Relaxed structures: Pna21 ZnSiN2(010) on P42/nmc HfO2(001)

1 cell of ZnSiN2(010) on 2 of HfO2(001), with [100] along [110]; the film is strained by +0.4% and −3.6% in the plane and +1.4% along its normal. The learned potential PET-MAD placed the film on the substrate, for up to three pairs of terminations. DFT then relaxed up to 6 Å on each side of the interface, with the rest of the substrate held and the rest of the film rigid, and the same atoms of each slab alone.

The interface (14 Hf, 24 N, 28 O, 12 Si and 12 Zn atoms), relaxed in r2SCAN+rVV10:
90
Lattice="3.5642 3.5642 0 -3.5642 3.5642 0 0 0 50.4" pbc="T T F"
O -1.809 3.572 7.077
O 1.755 3.572 7.077
Hf 1.76 1.789 8.021
Hf 1.76 5.354 8.021
O -0.022 1.791 8.955
O -0.022 5.355 8.955
O -1.803 3.571 9.686
O 1.761 3.571 9.686
Hf -0.024 3.565 10.659
Hf 3.541 3.565 10.659
O -0.004 1.783 11.658
O -0.004 5.347 11.658
O -1.78 3.564 12.256
O 1.784 3.564 12.256
Hf -1.782 1.782 13.269
Hf 1.782 1.782 13.269
O 0 1.782 14.307
O 0 5.346 14.307
O -1.782 3.564 14.807
O 1.782 3.564 14.807
Hf 0 0 15.845
Hf 0 3.564 15.845
O 0 1.782 16.884
O 0 5.346 16.884
O -1.782 3.564 17.383
O 1.782 3.564 17.383
Hf -1.782 1.782 18.422
Hf 1.782 1.782 18.422
O -0.001 5.06 19.356
O 0.004 1.821 19.534
O 1.895 3.474 19.892
O -1.896 3.454 20.077
Hf 0.065 3.595 20.883
Hf -0.045 0.176 21.172
O -0.197 5.385 21.953
O -0.187 1.954 22.246
O 1.618 3.654 22.323
O -2.212 3.613 22.823
Hf 1.738 1.938 23.539
Hf 1.476 5.294 23.582
O -0.2 4.497 24.28
O 2.655 3.72 24.48
N 0.911 1.825 25.474
Si 0.131 0.34 25.751
N -2.245 2.604 25.788
Zn -0.355 3.327 25.799
N 2.687 3.996 27.144
Zn 1.915 2.132 27.227
Si 1.406 5.181 27.244
N -0.111 4.388 27.458
N -1.89 2.592 28.663
Zn 0.161 0.373 28.861
Si -0.381 3.408 28.866
N 0.912 2.249 29.017
N -0.493 4.412 30.268
Si 1.915 2.146 30.424
Zn 1.379 5.17 30.436
N 2.733 3.657 30.602
N 0.953 1.873 31.846
Si 0.133 0.364 32.02
Zn -0.407 3.38 32.006
N -2.276 2.633 32.19
N 2.694 4.037 33.425
Zn 1.941 2.163 33.606
Si 1.395 5.188 33.593
N -0.115 4.367 33.766
N -1.897 2.586 35.015
Zn 0.157 0.38 35.175
Si -0.387 3.405 35.188
N 0.912 2.254 35.354
N -0.494 4.413 36.591
Si 1.916 2.145 36.759
Zn 1.375 5.163 36.775
N 2.733 3.655 36.935
N 0.953 1.873 38.18
Zn -0.406 3.379 38.33
Si 0.135 0.363 38.355
N -2.274 2.628 38.515
N 2.705 4.037 39.767
Zn 1.953 2.168 39.896
Si 1.4 5.187 39.919
N -0.114 4.363 40.081
N -1.901 2.588 41.343
Si -0.407 3.414 41.52
Zn 0.192 0.404 41.569
N 0.893 2.255 41.681
Si 2.174 2.278 42.798
N -0.487 4.447 42.889
Zn 1.4 4.995 43.023
N 2.773 3.715 43.325

The strained slab of Pna21 ZnSiN2(010) alone (24 N, 12 Si and 12 Zn atoms), relaxed in r2SCAN+rVV10:
48
Lattice="3.5642 3.5642 0 -3.5642 3.5642 0 0 0 32" pbc="T T F"
N 0.986 1.939 7.055
Zn -0.386 3.228 7.357
N -2.278 2.671 7.492
Si 0.381 0.501 7.568
N 2.665 4.041 8.696
Zn 1.961 2.187 8.818
Si 1.364 5.2 8.859
N -0.133 4.373 9.042
N -1.909 2.579 10.303
Zn 0.155 0.385 10.485
Si -0.397 3.406 10.467
N 0.906 2.257 10.622
N -0.506 4.413 11.871
Si 1.904 2.147 12.031
Zn 1.365 5.166 12.057
N 2.722 3.658 12.212
N 0.943 1.875 13.456
Si 0.124 0.366 13.63
Zn -0.417 3.382 13.615
N -2.286 2.635 13.8
N 2.685 4.039 15.035
Zn 1.931 2.164 15.216
Si 1.385 5.189 15.203
N -0.124 4.368 15.375
N -1.907 2.587 16.624
Zn 0.148 0.382 16.784
Si -0.397 3.406 16.798
N 0.902 2.256 16.964
N -0.504 4.415 18.201
Si 1.906 2.147 18.368
Zn 1.365 5.164 18.384
N 2.723 3.656 18.544
N 0.943 1.875 19.789
Zn -0.416 3.381 19.939
Si 0.125 0.364 19.964
N -2.284 2.63 20.124
N 2.695 4.038 21.376
Zn 1.943 2.169 21.505
Si 1.391 5.189 21.529
N -0.123 4.364 21.69
N -1.91 2.589 22.952
Si -0.416 3.416 23.129
Zn 0.182 0.406 23.178
N 0.884 2.257 23.291
Si 2.165 2.28 24.408
N -0.497 4.449 24.498
Zn 1.391 4.996 24.632
N 2.763 3.716 24.935

The interface (14 Hf, 24 N, 28 O, 12 Si and 12 Zn atoms), relaxed in r2SCAN+rVV10:
90
Lattice="3.5642 3.5642 0 -3.5642 3.5642 0 0 0 50.4" pbc="T T F"
O -1.809 3.572 7.059
O 1.755 3.572 7.059
Hf 1.76 1.789 8.003
Hf 1.76 5.354 8.003
O -0.022 1.791 8.936
O -0.022 5.355 8.936
O -1.803 3.571 9.668
O 1.761 3.571 9.668
Hf -0.024 3.565 10.641
Hf 3.541 3.565 10.641
O -0.004 1.783 11.64
O -0.004 5.347 11.64
O -1.78 3.564 12.237
O 1.784 3.564 12.237
Hf -1.782 1.782 13.251
Hf 1.782 1.782 13.251
O 0 1.782 14.289
O 0 5.346 14.289
O -1.782 3.564 14.789
O 1.782 3.564 14.789
Hf 0 0 15.827
Hf 0 3.564 15.827
O 0 1.782 16.866
O 0 5.346 16.866
O -1.782 3.564 17.365
O 1.782 3.564 17.365
Hf -1.782 1.782 18.403
Hf 1.782 1.782 18.403
O 0.001 1.729 19.422
O 0.001 5.325 19.447
O -1.764 3.531 19.972
O 1.777 3.531 19.959
Hf -0.002 0.011 20.967
Hf 0 3.611 21.022
O 0.061 1.776 21.994
O 0.096 5.39 22.036
O 1.823 3.612 22.533
O -1.651 3.666 22.586
Hf 1.745 1.866 23.537
Hf -1.719 1.812 23.581
O 0.011 2.444 24.357
O 0.163 6.363 24.375
N 1.838 4.336 25.515
Si 2.954 3.074 25.81
N -1.406 5.075 25.846
Zn 0.012 3.67 25.866
N -3.151 3.296 27.161
Si 1.22 1.248 27.298
Zn -1.785 1.795 27.25
N 0.077 2.536 27.516
N -1.325 4.709 28.702
Zn 2.981 3.017 28.92
Si -0.024 3.561 28.899
N 1.486 4.387 29.054
N -0.298 2.604 30.321
Zn 1.21 1.241 30.461
Si 1.757 5.344 30.48
N 0.457 6.497 30.649
N 1.864 4.338 31.886
Si 3.014 3.038 32.053
Zn -0.011 3.584 32.067
N -1.371 5.093 32.226
N -3.152 3.311 33.475
Si 1.231 1.257 33.648
Zn -1.793 1.801 33.635
N 0.08 2.556 33.814
N -1.324 4.714 35.051
Zn 2.989 3.019 35.235
Si -0.029 3.559 35.219
N 1.481 4.377 35.395
N -0.3 2.596 36.64
Zn 1.207 1.237 36.799
Si 1.755 5.341 36.814
N 0.459 6.496 36.984
N 1.864 4.338 38.219
Si 3.015 3.036 38.388
Zn -0.009 3.588 38.389
N -1.371 5.091 38.549
N -3.161 3.31 39.816
Zn -1.782 1.824 39.923
Si 1.23 1.256 39.969
N 0.09 2.573 40.135
N -1.33 4.713 41.377
Zn 2.958 2.998 41.628
Si -0.022 3.574 41.557
N 1.497 4.376 41.723
Si -1.856 2.061 42.86
Zn 0.997 1.177 43.035
N -0.275 2.611 42.964
N 0.42 6.505 43.342

The strained slab of Pna21 ZnSiN2(010) alone (24 N, 12 Si and 12 Zn atoms), relaxed in r2SCAN+rVV10:
48
Lattice="3.5642 3.5642 0 -3.5642 3.5642 0 0 0 32" pbc="T T F"
N 1.85 4.366 7.088
Zn 0.053 3.763 7.379
N -1.37 5.059 7.46
Si 2.739 3.076 7.555
N -3.143 3.284 8.7
Zn -1.763 1.823 8.797
Si 1.227 1.237 8.864
N 0.092 2.545 9.052
N -1.336 4.687 10.29
Zn 2.978 2.994 10.504
Si -0.019 3.551 10.457
N 1.493 4.378 10.617
N -0.289 2.588 11.88
Zn 1.211 1.224 12.036
Si 1.765 5.329 12.043
N 0.463 6.479 12.217
N 1.869 4.324 13.451
Si 3.019 3.024 13.619
Zn -0.006 3.57 13.633
N -1.366 5.079 13.792
N -3.147 3.297 15.041
Si 1.236 1.242 15.214
Zn 1.776 5.351 15.201
N 0.085 2.541 15.38
N -1.319 4.7 16.617
Zn 2.994 3.004 16.801
Si -0.024 3.545 16.785
N 1.486 4.362 16.961
N -0.295 2.582 18.206
Zn 1.212 1.223 18.365
Si 1.76 5.327 18.38
N 0.464 6.481 18.55
N 1.869 4.324 19.785
Si 3.02 3.022 19.954
Zn -0.004 3.574 19.954
N -1.365 5.077 20.115
N -3.156 3.296 21.382
Si 1.236 1.242 21.535
Zn -1.777 1.809 21.489
N 0.095 2.559 21.701
N -1.325 4.699 22.944
Si -0.017 3.56 23.123
Zn 2.963 2.984 23.194
N 1.502 4.361 23.289
Si -1.851 2.047 24.426
N -0.27 2.596 24.53
Zn 1.002 1.162 24.601
N 0.425 6.491 24.908
